Relaxed point defects in Sc4ZnSnS12In2 (P21)

Each is one defect in a periodic cell, named by the atoms that it adds and removes. Nearby atoms may have rearranged, and its site needn't be the most stable one. Unless it was free, the lattice is the bulk crystal's, which may come from another functional.

One S vacancy (In8S47Sc16Sn4Zn4, charge +2), loosely relaxed in r2SCAN:
79
Lattice="-7.6511 0 10.3548 7.6653 0 10.3519 -7.6582 12.5898 0.0014" pbc="T T T"
S -0.927 1.327 0.179
Sc -4.857 7.805 1.397
S -3.012 2.357 3.232
S 0.959 2.253 3.299
S -6.682 7.505 3.288
S -2.891 7.587 3.26
Sc -2.895 5.093 3.688
In -0.944 2.434 4.779
In -4.879 2.516 4.964
S -6.674 11.24 5.013
S -10.513 11.278 5.084
S -0.99 4.853 5.311
S -4.817 4.956 5.347
In -6.668 8.766 5.378
In -2.838 8.832 5.359
Sc -8.569 11.156 6.686
Sc -4.792 11.188 6.697
S -0.911 1.242 6.931
S -8.604 8.566 6.88
S -4.749 8.581 6.893
S -0.943 8.551 6.9
S -4.731 1.23 7.012
S 2.878 1.269 7.043
S -6.686 11.251 8.586
S -2.854 11.349 8.557
S -10.487 11.449 8.571
S -6.778 3.996 8.682
Sc 0.968 1.085 8.763
Sc 4.9 1.353 8.831
Sc -2.768 1.495 8.779
S -2.816 4.132 8.758
Sc -6.721 1.305 8.868
Sn -4.836 3.853 10.044
S -6.69 7.663 10.142
S 0.951 7.708 10.137
S -10.535 7.776 10.105
S -2.878 7.756 10.13
Zn -8.457 3.667 10.248
S -0.829 1.527 10.407
S -4.708 1.476 10.501
Zn -1.384 3.698 10.514
Zn -6.7 9.961 10.517
Zn 0.938 10.021 10.473
S 2.868 1.09 10.558
Sn -10.49 10.15 10.602
Sn -2.862 10.126 10.633
Sn 3.729 3.19 11.235
Sc -8.555 7.64 11.779
Sc -4.853 7.739 11.804
Sc -0.902 7.686 11.795
S -12.494 10.38 11.92
S -8.531 10.311 11.964
S -4.85 10.339 11.965
S -0.886 10.326 11.968
S -8.678 5.04 12.112
S -4.8 5.1 12.1
S -0.962 5.102 12.158
S 2.743 5.114 12.203
S -2.885 7.528 13.625
S -2.903 2.294 13.724
S -6.713 7.51 13.652
S 0.917 2.312 13.76
Sc -6.78 4.92 13.911
Sc -2.865 4.956 13.984
Sc 0.857 4.933 14.076
In -4.818 2.476 15.252
In -1.025 2.454 15.274
S -6.663 11.23 15.386
S -10.482 11.305 15.462
S -4.852 4.939 15.585
S -1.031 4.915 15.732
In -2.857 8.796 15.696
In -6.661 8.754 15.753
Sc -8.508 11.165 17.101
Sc -4.804 11.193 17.092
S -4.74 8.574 17.263
S -0.926 1.218 17.373
S -6.655 11.34 18.946
S -2.912 3.923 19.543

One S vacancy (In8S47Sc16Sn4Zn4, charge -2), relaxed in r2SCAN:
79
Lattice="-7.6511 0 10.3548 7.6653 0 10.3519 -7.6582 12.5898 0.0014" pbc="T T T"
S -0.98 1.438 0.223
Sc -4.82 7.615 1.466
S -6.67 7.502 3.311
S -2.862 7.475 3.282
S -2.826 2.211 3.444
S 1.01 2.229 3.461
Sc -2.795 4.852 3.491
In -4.75 2.47 4.955
In -0.914 2.465 4.98
S -6.68 11.167 5.091
S -4.734 4.942 5.198
S -0.937 4.931 5.228
S -10.514 11.244 5.167
In -6.685 8.699 5.436
In -2.847 8.735 5.371
Sc -4.794 11.149 6.787
Sc -8.571 11.155 6.786
S -4.749 8.502 6.932
S -0.85 1.146 7.045
S -4.763 1.21 7.032
S -8.607 8.528 6.956
S -0.971 8.526 6.962
S 2.825 1.174 7.12
S -7.121 3.916 8.359
S -2.354 4.022 8.421
S -10.514 11.438 8.64
S -2.877 11.382 8.647
S -6.681 11.165 8.661
Sc -2.807 1.632 8.826
Sc -6.764 1.53 8.898
Sc 0.943 1.038 8.968
Sc 4.787 1.521 8.999
Sn -4.832 4.538 9.483
Sn 2.404 3.923 9.789
Zn -8.675 3.737 10.085
S -10.498 7.708 10.126
S -6.64 7.61 10.225
S 0.992 7.635 10.152
S -2.868 7.703 10.184
S -4.756 2.047 10.34
Zn -1.221 3.675 10.334
S -0.928 1.424 10.548
Zn 0.989 9.962 10.465
S 2.808 1.479 10.564
Zn -6.668 9.896 10.59
Sn -10.491 10.079 10.623
Sn -2.857 10.073 10.66
Sc -8.536 7.559 11.828
Sc -0.863 7.607 11.814
S -8.564 5.006 12.034
Sc -4.813 7.602 11.95
S -8.538 10.243 12.001
S -12.476 10.272 11.955
S -4.82 10.294 12.023
S -0.851 10.257 11.96
S -0.941 5.04 12.089
S 2.901 5.025 12.06
S -4.734 5.1 12.252
S -6.718 7.517 13.728
S -2.802 7.54 13.692
S -2.83 2.287 13.891
S 0.937 2.252 13.861
Sc -6.645 4.868 13.907
Sc 0.976 4.865 13.904
Sc -2.883 4.926 13.977
In -4.764 2.464 15.387
In -0.934 2.569 15.463
S -10.509 11.206 15.51
S -6.689 11.204 15.46
S -0.906 5.035 15.615
S -4.795 4.929 15.705
In -6.686 8.74 15.828
In -2.854 8.779 15.772
Sc -8.535 11.181 17.192
Sc -4.83 11.224 17.186
S -4.753 8.559 17.323
S -1.041 1.137 17.422
S -6.667 11.367 19.011
S -2.969 4.015 19.108

One S vacancy (In8S47Sc16Sn4Zn4, charge +1, atomic moments summing to 0.7 μB), relaxed in r2SCAN:
79
Lattice="-7.6511 0 10.3548 7.6653 0 10.3519 -7.6582 12.5898 0.0014" pbc="T T T"
Sc -4.874 7.725 1.419
S -6.719 7.539 3.294
S -2.884 7.564 3.254
S 0.92 2.268 3.37
S -2.947 2.298 3.489
Sc -2.907 5.039 3.649
In -0.948 2.492 4.934
S -6.704 11.249 5.019
In -4.842 2.549 5.068
S -10.53 11.292 5.103
S -4.801 5.012 5.347
S -0.973 4.952 5.298
In -2.851 8.822 5.338
In -6.698 8.777 5.385
Sc -8.582 11.18 6.707
Sc -4.803 11.189 6.686
S -8.629 8.578 6.888
S -4.761 8.583 6.877
S -0.954 8.554 6.883
S -0.899 1.248 7.044
S 2.836 1.25 7.011
S -4.745 1.216 7.089
S -2.858 11.356 8.521
S -6.717 3.993 8.625
S -6.693 11.224 8.576
S -10.511 11.415 8.591
Sc 4.846 1.413 8.738
Sc 0.99 1.065 8.845
S -2.796 4.072 8.805
Sc -6.749 1.301 8.884
Sc -2.774 1.442 8.862
Zn -8.5 3.749 10.072
Sn -4.836 3.825 10.067
S -6.694 7.636 10.13
S -10.547 7.742 10.104
S 0.936 7.697 10.135
S -2.884 7.761 10.115
S 2.896 1.149 10.475
S 6.68 1.406 10.491
S -0.845 1.457 10.498
Zn -6.713 9.934 10.493
Zn 0.934 10.002 10.476
S -4.756 1.456 10.559
Zn -1.369 3.634 10.572
Sn -10.516 10.105 10.618
Sn -2.875 10.141 10.599
Sn 3.991 3.238 11.175
Sc -8.564 7.607 11.771
Sc -4.855 7.732 11.789
Sc -0.913 7.692 11.787
S -12.511 10.347 11.933
S -4.863 10.331 11.937
S -8.537 10.277 11.952
S -0.908 10.333 11.95
S -8.666 5.016 12.058
S -4.792 5.097 12.102
S -0.952 5.106 12.154
S 2.748 5.136 12.164
S -6.71 7.51 13.631
S -2.894 7.541 13.619
S -2.878 2.31 13.74
S 0.985 2.323 13.804
Sc -6.788 4.908 13.907
Sc 0.924 4.946 14.031
Sc -2.836 4.968 13.992
In -4.811 2.496 15.247
In -0.976 2.489 15.27
S -6.667 11.223 15.381
S -10.496 11.296 15.44
S -4.838 4.959 15.57
S -0.991 4.945 15.71
In -6.671 8.746 15.737
In -2.872 8.811 15.694
Sc -8.525 11.168 17.084
Sc -4.824 11.197 17.104
S -0.913 1.204 17.341
S -4.757 8.571 17.258
S -6.684 11.331 18.951
S -2.893 3.971 19.283

One Zn vacancy (In8S48Sc16Sn4Zn3, charge -2), relaxed in r2SCAN:
79
Lattice="-7.6511 0 10.3548 7.6653 0 10.3519 -7.6582 12.5898 0.0014" pbc="T T T"
S -0.97 1.372 0.205
Sc -4.835 7.751 1.444
S -6.694 7.49 3.309
S -2.881 7.496 3.269
S -2.889 2.265 3.436
S 0.979 2.257 3.444
Sc -2.812 4.927 3.575
In -0.961 2.46 4.933
In -4.78 2.483 4.997
S -6.7 11.219 5.055
S -4.794 4.952 5.224
S -10.505 11.304 5.169
S -0.949 4.929 5.29
In -2.89 8.832 5.309
In -6.692 8.75 5.408
Sc -8.503 11.188 6.845
Sc -4.894 11.214 6.84
S -8.629 8.548 6.897
S -4.761 8.56 6.9
S -0.975 8.555 6.865
S -0.979 1.237 7.038
S -4.786 1.219 7.084
S 2.9 1.242 7.07
S -6.697 11.337 8.605
S -10.54 11.393 8.642
S -2.858 11.384 8.636
S -6.783 3.957 8.727
S 0.879 3.967 8.715
S -2.823 4.053 8.755
Sc 0.902 1.22 8.867
Sc -6.754 1.303 8.913
Sc -2.805 1.431 8.905
Sc 4.856 1.414 8.898
Sn -4.818 3.85 10.085
Sn 2.839 3.799 10.061
S 0.978 7.653 10.149
S -10.557 7.765 10.122
S -2.837 7.775 10.128
Zn -8.601 3.693 10.239
Zn -0.944 3.682 10.208
S -6.671 7.461 10.161
S -0.969 1.381 10.543
Zn 0.962 9.964 10.488
S 2.883 1.438 10.568
S -4.78 1.467 10.581
Sn -10.441 10.13 10.722
Sn -2.879 10.141 10.731
Sc -8.475 7.686 11.716
Sc -4.914 7.817 11.725
Sc -0.899 7.63 11.795
S -8.532 10.234 12.037
S -12.52 10.336 11.959
S -4.814 10.336 12.017
S -0.829 10.274 11.99
S -8.626 5.014 12.105
S -0.943 5.025 12.08
S -4.75 5.103 12.123
S 2.882 5.091 12.093
S -2.863 7.503 13.623
S -6.689 7.501 13.652
S 0.98 2.246 13.793
S -2.872 2.27 13.788
Sc -6.746 4.904 13.91
Sc -2.802 4.93 13.933
Sc 0.92 4.883 13.927
In -0.951 2.441 15.295
In -4.766 2.508 15.346
S -6.691 11.256 15.438
S -10.53 11.304 15.523
S -0.932 4.911 15.65
S -4.777 4.975 15.569
In -6.686 8.778 15.719
In -2.841 8.833 15.665
Sc -8.571 11.167 17.14
Sc -4.807 11.196 17.137
S -4.754 8.571 17.222
S -0.94 1.213 17.405
S -6.684 11.319 18.984
S -2.799 4.035 19.116

One Zn vacancy (In8S48Sc16Sn4Zn3, charge -1, atomic moments summing to 0.6 μB), loosely relaxed in r2SCAN:
79
Lattice="-7.6511 0 10.3548 7.6653 0 10.3519 -7.6582 12.5898 0.0014" pbc="T T T"
S -0.965 1.367 0.198
Sc -4.858 7.736 1.46
S -6.7 7.49 3.317
S -2.91 7.502 3.309
S -2.889 2.27 3.424
S 0.979 2.263 3.443
Sc -2.823 4.909 3.585
In -0.963 2.453 4.929
In -4.784 2.478 4.987
S -6.696 11.221 5.028
S -10.512 11.299 5.146
S -4.793 4.95 5.221
S -0.958 4.926 5.291
In -6.693 8.757 5.409
In -2.886 8.827 5.366
Sc -8.496 11.201 6.816
Sc -4.898 11.227 6.817
S -8.623 8.558 6.907
S -4.775 8.567 6.92
S -0.974 8.561 6.914
S -0.977 1.238 7.034
S -4.784 1.227 7.08
S 2.905 1.244 7.068
S -6.696 11.34 8.585
S -10.536 11.385 8.606
S -2.861 11.385 8.612
S 0.881 3.97 8.715
S -6.776 4.003 8.75
S -2.811 4.048 8.759
Sc 0.906 1.226 8.863
Sc -6.756 1.313 8.899
Sc -2.796 1.429 8.9
Sc 4.856 1.423 8.895
Sn -4.798 3.823 10.084
Sn 2.838 3.799 10.061
S -10.565 7.699 10.146
Zn -8.61 3.677 10.231
Zn -0.933 3.673 10.213
S -6.725 7.694 10.216
S -2.86 7.748 10.156
S 0.977 7.667 10.151
S -0.965 1.369 10.541
Zn 0.976 9.981 10.486
S 2.886 1.436 10.565
S -4.779 1.453 10.576
Sn -10.451 10.08 10.637
Sn -2.857 10.128 10.681
Sc -0.887 7.621 11.803
S -8.428 10.154 11.846
Sc -8.598 7.631 11.858
Sc -4.831 7.839 11.857
S -12.47 10.334 11.942
S -4.828 10.318 11.956
S -0.838 10.275 11.974
S -8.603 5.018 12.094
S -0.949 5.025 12.08
S -4.787 5.136 12.097
S 2.881 5.089 12.099
S -2.85 7.509 13.648
S -6.698 7.502 13.692
S 0.978 2.244 13.785
S -2.875 2.275 13.774
Sc -6.741 4.894 13.942
Sc -2.806 4.919 13.93
Sc 0.916 4.875 13.928
In -0.953 2.442 15.286
In -4.762 2.503 15.343
S -6.697 11.235 15.418
S -10.521 11.288 15.502
S -0.942 4.914 15.642
S -4.772 4.974 15.57
In -2.847 8.837 15.7
In -6.689 8.765 15.771
Sc -8.565 11.179 17.129
Sc -4.814 11.21 17.117
S -4.75 8.578 17.258
S -0.942 1.22 17.398
S -6.682 11.332 18.977
S -2.801 4.039 19.116

One Sc vacancy (In8S48Sc15Sn4Zn4, charge -3), relaxed in r2SCAN:
79
Lattice="-7.6511 0 10.3548 7.6653 0 10.3519 -7.6582 12.5898 0.0014" pbc="T T T"
S -0.815 1.425 0.365
Sc -4.846 7.654 1.45
S -6.694 7.496 3.304
S -2.877 7.519 3.285
S -2.882 2.252 3.407
S 0.988 2.264 3.424
Sc -2.833 4.896 3.523
In -0.955 2.428 4.915
In -4.772 2.464 4.974
S -6.699 11.232 5.064
S -10.528 11.264 5.134
S -4.776 4.945 5.203
S -0.967 4.905 5.27
In -6.678 8.773 5.396
In -2.875 8.841 5.354
Sc -8.548 11.197 6.773
Sc -4.801 11.311 6.829
S -8.623 8.553 6.89
S -4.768 8.581 6.904
S -0.979 8.585 6.9
S -0.956 1.205 7.025
S -4.778 1.226 7.066
S 2.836 1.235 7.093
S -6.718 11.308 8.631
S -10.532 11.391 8.606
S -2.875 11.464 8.614
S -6.771 4.032 8.712
S 0.951 3.977 8.738
S -2.78 4.074 8.745
Sc 0.97 1.347 8.946
Sc -2.795 1.47 8.867
Sc -6.892 1.36 8.983
Sn 3.034 3.641 9.983
Sn -4.812 3.819 10.031
S 0.972 7.643 10.15
S -10.516 7.742 10.127
S -2.875 7.677 10.134
Zn -8.717 3.587 10.152
Zn -0.876 3.675 10.19
S -6.681 7.653 10.168
S -1.001 1.376 10.536
S -4.732 1.467 10.544
Zn -6.695 9.969 10.491
Zn 0.941 9.962 10.477
Sn -2.847 10.087 10.515
Sn -10.506 10.102 10.64
S 2.738 1.413 10.684
Sc -8.547 7.576 11.825
Sc -0.892 7.587 11.804
Sc -4.834 7.709 11.819
S -0.91 10.227 11.941
S -4.807 10.296 11.926
S -12.507 10.3 11.955
S -8.531 10.268 11.982
S -8.591 5.036 12.083
S -0.956 5.012 12.075
S -4.76 5.078 12.099
S 2.877 5.054 12.068
S -2.862 7.49 13.639
S -6.683 7.513 13.674
S 0.966 2.243 13.797
S -2.865 2.265 13.847
Sc 0.945 4.845 13.895
Sc -6.754 4.866 13.921
Sc -2.795 4.861 13.957
In -0.921 2.421 15.384
In -4.795 2.474 15.399
S -6.704 11.256 15.419
S -10.528 11.299 15.471
S -0.912 4.933 15.623
S -4.785 4.975 15.554
In -2.871 8.798 15.702
In -6.709 8.799 15.761
Sc -4.854 11.248 17.132
Sc -8.6 11.311 17.184
S -4.771 8.579 17.253
S -1.008 1.235 17.453
S -6.681 11.323 18.989
S -2.747 4.434 19.183

One Sc vacancy (In8S48Sc15Sn4Zn4, charge -2, atomic moments summing to 0.6 μB), loosely relaxed in r2SCAN:
79
Lattice="-7.6511 0 10.3548 7.6653 0 10.3519 -7.6582 12.5898 0.0014" pbc="T T T"
S -0.812 1.457 0.322
Sc -4.849 7.663 1.452
S -6.695 7.498 3.311
S -2.874 7.519 3.284
S -2.882 2.256 3.408
S 0.947 2.26 3.406
Sc -2.842 4.907 3.53
In -0.973 2.442 4.939
In -4.787 2.475 4.95
S -6.69 11.241 5.073
S -10.524 11.263 5.133
S -4.782 4.946 5.208
S -0.975 4.917 5.274
In -6.674 8.779 5.402
In -2.876 8.84 5.353
Sc -8.543 11.193 6.776
Sc -4.8 11.311 6.838
S -8.621 8.556 6.892
S -4.761 8.589 6.912
S -0.977 8.58 6.908
S -4.746 1.214 7.041
S -0.956 1.209 7.043
S 2.833 1.241 7.089
S -6.715 11.309 8.635
S -10.535 11.392 8.608
S -2.854 11.486 8.641
S -6.754 4.02 8.694
S 0.942 3.975 8.747
S -2.777 4.06 8.747
Sc -6.759 1.357 8.797
Sc -2.787 1.457 8.881
Sc 0.972 1.339 8.954
Sn 3.01 3.649 10.001
Sn -4.795 3.845 10.038
Zn -8.697 3.671 10.126
S -10.522 7.739 10.126
S -2.875 7.67 10.134
Zn -0.878 3.671 10.208
S -6.682 7.648 10.163
S 0.971 7.648 10.151
S -1.007 1.369 10.548
S -4.798 1.475 10.536
Zn -6.698 9.965 10.49
Zn 0.947 9.96 10.486
Sn -2.85 10.073 10.521
Sn -10.507 10.099 10.641
S 2.755 1.414 10.693
Sc -8.549 7.588 11.812
Sc -0.892 7.589 11.807
Sc -4.836 7.715 11.816
S -0.908 10.232 11.943
S -4.812 10.294 11.926
S -12.505 10.306 11.96
S -8.532 10.264 11.982
S -8.591 5.026 12.077
S -0.964 5.011 12.086
S -4.768 5.077 12.109
S 2.872 5.056 12.075
S -2.869 7.484 13.638
S -6.692 7.509 13.669
S 0.934 2.239 13.816
S -2.86 2.257 13.855
Sc -6.759 4.878 13.932
Sc 0.933 4.857 13.901
Sc -2.801 4.865 13.964
In -4.807 2.447 15.376
In -0.941 2.449 15.411
S -6.706 11.252 15.431
S -10.516 11.302 15.489
S -4.801 4.948 15.557
S -0.922 4.948 15.638
In -2.862 8.794 15.696
In -6.712 8.789 15.756
Sc -4.837 11.209 17.122
S -4.77 8.567 17.244
Sc -8.595 11.262 17.19
S -0.988 1.231 17.487
S -6.667 11.333 18.992
S -2.757 4.378 19.16

One Sn vacancy (In8S48Sc16Sn3Zn4, charge -4), relaxed in r2SCAN:
79
Lattice="-7.6511 0 10.3548 7.6653 0 10.3519 -7.6582 12.5898 0.0014" pbc="T T T"
S -0.945 1.367 0.216
Sc -4.924 7.765 1.411
S -6.714 7.462 3.277
S -2.878 7.503 3.264
S -2.882 2.263 3.429
S 0.973 2.251 3.452
Sc -2.82 4.935 3.557
In -0.963 2.441 4.939
In -4.776 2.48 4.992
S -6.639 11.309 5.123
S -4.779 4.944 5.21
S -10.521 11.363 5.183
S -0.961 4.91 5.282
In -6.66 8.841 5.278
In -2.868 8.769 5.356
S -8.612 8.582 6.794
Sc -8.51 11.174 6.786
S -4.794 8.534 6.866
S -0.938 8.522 6.864
Sc -4.708 11.189 6.92
S -4.775 1.228 7.089
S -0.951 1.224 7.058
S 2.868 1.232 7.091
S -2.864 11.332 8.644
S -10.529 11.367 8.62
S 0.891 3.948 8.748
S -6.752 3.982 8.737
S -2.786 3.989 8.74
S -6.713 11.318 8.664
Sc 4.853 1.2 8.9
Sc -6.758 1.295 8.924
Sc 0.911 1.265 8.919
Sc -2.806 1.398 8.907
Sn 2.882 3.757 10.067
Sn -4.775 3.864 10.086
S -2.884 7.477 10.106
S -6.713 7.716 10.113
S 1.004 7.697 10.094
S -10.53 7.766 10.147
Zn -8.605 3.658 10.21
Zn -0.944 3.684 10.247
S -0.97 1.355 10.562
S 2.872 1.405 10.602
S -4.763 1.47 10.581
Zn -6.572 10.026 10.636
Zn 0.795 10.01 10.609
Sn -10.51 10.129 10.705
Sc -1.057 7.841 11.645
Sc -4.662 7.961 11.658
Sc -8.479 7.656 11.767
S -0.885 10.208 12.05
S -8.529 10.295 12.013
S -4.852 10.319 12.025
S -12.524 10.352 11.976
S -8.614 5.026 12.068
S -0.936 4.995 12.103
S -4.797 5.098 12.122
S 2.887 5.089 12.078
S -6.662 7.475 13.63
S -2.868 7.493 13.619
S -2.884 2.248 13.812
S 0.98 2.242 13.807
Sc -6.738 4.915 13.912
Sc -2.801 4.94 13.881
Sc 0.895 4.909 13.901
In -0.953 2.455 15.306
In -4.779 2.503 15.367
S -10.512 11.243 15.486
S -6.75 11.31 15.48
S -0.949 4.92 15.64
S -4.781 4.963 15.567
In -6.715 8.841 15.638
In -2.859 8.895 15.588
Sc -4.875 11.203 17.141
S -4.768 8.597 17.152
Sc -8.67 11.163 17.279
S -0.932 1.229 17.41
S -6.666 11.334 19.024
S -2.795 3.964 19.094

One Sn vacancy (In8S48Sc16Sn3Zn4, charge -3, atomic moments summing to 0.6 μB), loosely relaxed in r2SCAN:
79
Lattice="-7.6511 0 10.3548 7.6653 0 10.3519 -7.6582 12.5898 0.0014" pbc="T T T"
S -0.95 1.353 0.214
Sc -4.881 7.737 1.425
S -6.689 7.49 3.301
S -2.87 7.501 3.266
S -2.88 2.264 3.436
S 0.98 2.263 3.443
Sc -2.816 4.926 3.565
In -0.955 2.451 4.937
In -4.78 2.489 4.991
S -6.649 11.276 5.097
S -4.783 4.957 5.209
S -10.52 11.332 5.157
S -0.95 4.921 5.279
In -6.653 8.814 5.347
In -2.869 8.772 5.355
S -8.613 8.578 6.841
Sc -8.517 11.179 6.768
S -4.771 8.534 6.898
S -0.954 8.522 6.884
Sc -4.71 11.198 6.905
S -4.776 1.23 7.083
S -0.954 1.225 7.05
S 2.859 1.232 7.087
S -6.72 11.315 8.642
S -2.868 11.335 8.627
S -10.533 11.38 8.603
S -6.766 3.968 8.745
S 0.886 3.949 8.755
S -2.804 4.026 8.776
Sc 4.847 1.208 8.896
Sc -6.766 1.285 8.92
Sc 0.907 1.268 8.917
Sc -2.804 1.415 8.897
Sn -4.803 3.826 10.103
Sn 2.88 3.756 10.067
S 1.022 7.637 10.117
S -10.523 7.749 10.131
S -6.697 7.684 10.135
Zn -8.617 3.647 10.219
S -2.823 7.847 10.164
Zn -0.94 3.671 10.255
Zn 0.852 9.956 10.539
S -4.764 1.444 10.583
S -0.977 1.351 10.56
S 2.865 1.402 10.598
Zn -6.621 10.005 10.579
Sn -10.513 10.115 10.661
Sc -0.956 7.76 11.734
Sc -4.728 7.973 11.743
Sc -8.494 7.638 11.773
S -0.962 10.172 11.866
S -12.522 10.333 11.953
S -8.545 10.287 11.986
S -4.868 10.334 11.956
S -8.61 5.023 12.074
S -0.952 5.016 12.096
S -4.766 5.141 12.097
S 2.89 5.078 12.088
S -6.671 7.493 13.644
S -2.859 7.502 13.645
S -2.883 2.265 13.811
S 0.977 2.257 13.8
Sc -6.729 4.918 13.909
Sc -2.805 4.939 13.909
Sc 0.899 4.91 13.907
In -0.95 2.457 15.307
In -4.779 2.505 15.367
S -10.514 11.24 15.474
S -6.747 11.286 15.458
S -0.942 4.929 15.642
S -4.782 4.971 15.569
In -2.863 8.865 15.644
In -6.72 8.821 15.684
Sc -4.873 11.209 17.118
S -4.775 8.594 17.192
Sc -8.672 11.169 17.262
S -0.933 1.225 17.406
S -6.661 11.318 19.003
S -2.796 3.964 19.098

One In vacancy (In7S48Sc16Sn4Zn4, charge -3), relaxed in r2SCAN:
79
Lattice="-7.6511 0 10.3548 7.6653 0 10.3519 -7.6582 12.5898 0.0014" pbc="T T T"
S -0.971 1.389 0.173
Sc -4.856 7.703 1.478
S -6.672 7.538 3.292
S -2.869 7.507 3.296
S 0.989 2.244 3.444
S -2.892 2.259 3.446
Sc -2.855 4.869 3.626
In -0.953 2.442 4.92
In -4.948 2.453 4.879
S -10.508 11.235 5.126
S -6.714 11.18 5.052
S -4.756 4.945 5.246
S -0.947 4.913 5.3
In -6.712 8.679 5.432
In -2.867 8.814 5.365
Sc -4.839 11.229 6.746
Sc -8.559 11.191 6.762
S -4.768 8.565 6.923
S -0.971 8.613 6.917
S -4.753 1.222 7.029
S -0.954 1.212 7.034
S 2.857 1.215 7.027
S -8.63 8.591 6.959
S -6.694 11.32 8.618
S -10.528 11.392 8.598
S -2.88 11.377 8.579
S -6.762 4.011 8.743
Sc -6.836 1.329 8.775
Sc 4.942 1.444 8.757
S -2.82 4.041 8.804
S 0.899 3.973 8.782
Sc 0.924 1.33 8.88
Sc -2.823 1.456 8.875
Sn -4.826 3.786 10.132
Sn 2.882 3.778 10.127
S -10.518 7.742 10.145
S -2.874 7.735 10.141
Zn -8.599 3.695 10.219
S -6.69 7.667 10.175
S 0.976 7.661 10.166
Zn -0.943 3.664 10.279
S -0.965 1.344 10.511
S -4.802 1.408 10.525
S 2.921 1.402 10.519
Zn -6.706 9.976 10.483
Zn 0.958 9.969 10.461
Sn -10.493 10.11 10.633
Sn -2.846 10.104 10.614
Sc -8.546 7.577 11.842
Sc -4.839 7.708 11.839
Sc -0.889 7.58 11.854
S -12.492 10.336 11.939
S -4.841 10.34 11.939
S -0.874 10.293 11.945
S -8.528 10.276 11.981
S -8.606 5.025 12.102
S -4.748 5.1 12.138
S -0.953 5.058 12.082
S 2.872 5.097 12.132
S -2.893 7.535 13.61
S -6.694 7.503 13.685
S -2.711 2.348 13.826
S 0.828 2.333 13.819
Sc -6.696 4.841 13.976
Sc -2.681 4.795 14.081
Sc 0.797 4.775 14.068
In -4.601 2.447 15.232
S -6.666 11.235 15.381
S -10.542 11.274 15.46
S -4.803 4.939 15.601
S -0.932 5.257 15.669
In -2.846 8.738 15.715
In -6.696 8.781 15.777
Sc -4.826 11.237 17.1
Sc -8.55 11.356 17.101
S -0.944 1.252 17.348
S -4.758 8.574 17.268
S -6.671 11.312 18.954
S -2.805 4.07 19.121

One In vacancy (In7S48Sc16Sn4Zn4, charge -2, atomic moments summing to 0.6 μB), relaxed in r2SCAN:
79
Lattice="-7.6511 0 10.3548 7.6653 0 10.3519 -7.6582 12.5898 0.0014" pbc="T T T"
S -0.971 1.393 0.197
Sc -4.858 7.714 1.486
S -6.707 7.497 3.316
S -2.872 7.511 3.293
S 1.007 2.244 3.462
S -2.904 2.261 3.461
Sc -2.838 4.881 3.615
In -0.953 2.431 4.928
In -4.907 2.492 4.944
S -6.713 11.215 5.054
S -10.506 11.264 5.131
S -4.768 4.984 5.221
S -0.95 4.907 5.303
In -6.685 8.736 5.409
In -2.856 8.825 5.361
Sc -8.557 11.177 6.773
Sc -4.831 11.233 6.751
S -8.623 8.54 6.906
S -4.762 8.576 6.914
S -0.971 8.62 6.92
S -0.952 1.2 7.043
S -4.756 1.229 7.057
S 2.858 1.224 7.057
S -6.693 11.314 8.622
S -10.526 11.385 8.603
S -2.88 11.38 8.585
S -6.775 4.007 8.725
S 0.9 3.971 8.745
Sc -6.842 1.319 8.797
Sc 4.948 1.438 8.78
S -2.82 4.038 8.765
Sc 0.919 1.32 8.898
Sc -2.817 1.446 8.889
Sn -4.826 3.79 10.084
Sn 2.882 3.783 10.085
S -2.878 7.738 10.143
Zn -8.601 3.694 10.216
Zn -0.942 3.671 10.231
S -10.525 7.74 10.153
S -6.681 7.663 10.177
S 0.984 7.664 10.165
S -4.794 1.427 10.546
S -0.966 1.361 10.536
S 2.913 1.42 10.54
Zn -6.702 9.973 10.491
Zn 0.961 9.974 10.464
Sn -10.499 10.108 10.641
Sn -2.844 10.109 10.619
Sc -8.544 7.588 11.838
Sc -0.888 7.593 11.825
Sc -4.839 7.715 11.84
S -0.958 5.052 12.048
S -12.498 10.336 11.954
S -8.53 10.274 11.982
S -4.834 10.334 11.952
S -0.87 10.285 11.952
S -8.609 5.026 12.098
S -4.776 5.09 12.108
S 2.892 5.093 12.104
S -2.858 7.512 13.634
S -6.69 7.504 13.684
S 0.807 2.347 13.92
Sc 0.882 4.771 13.946
S -2.656 2.382 13.979
Sc -2.782 4.818 13.957
Sc -6.722 4.852 13.964
In -4.645 2.498 15.306
S -6.665 11.245 15.383
S -10.542 11.285 15.461
S -0.951 4.856 15.614
S -4.805 4.989 15.578
In -2.867 8.786 15.703
In -6.703 8.789 15.773
Sc -4.833 11.239 17.105
Sc -8.55 11.356 17.101
S -4.762 8.58 17.261
S -0.944 1.255 17.365
S -6.671 11.313 18.958
S -2.797 4.067 19.103
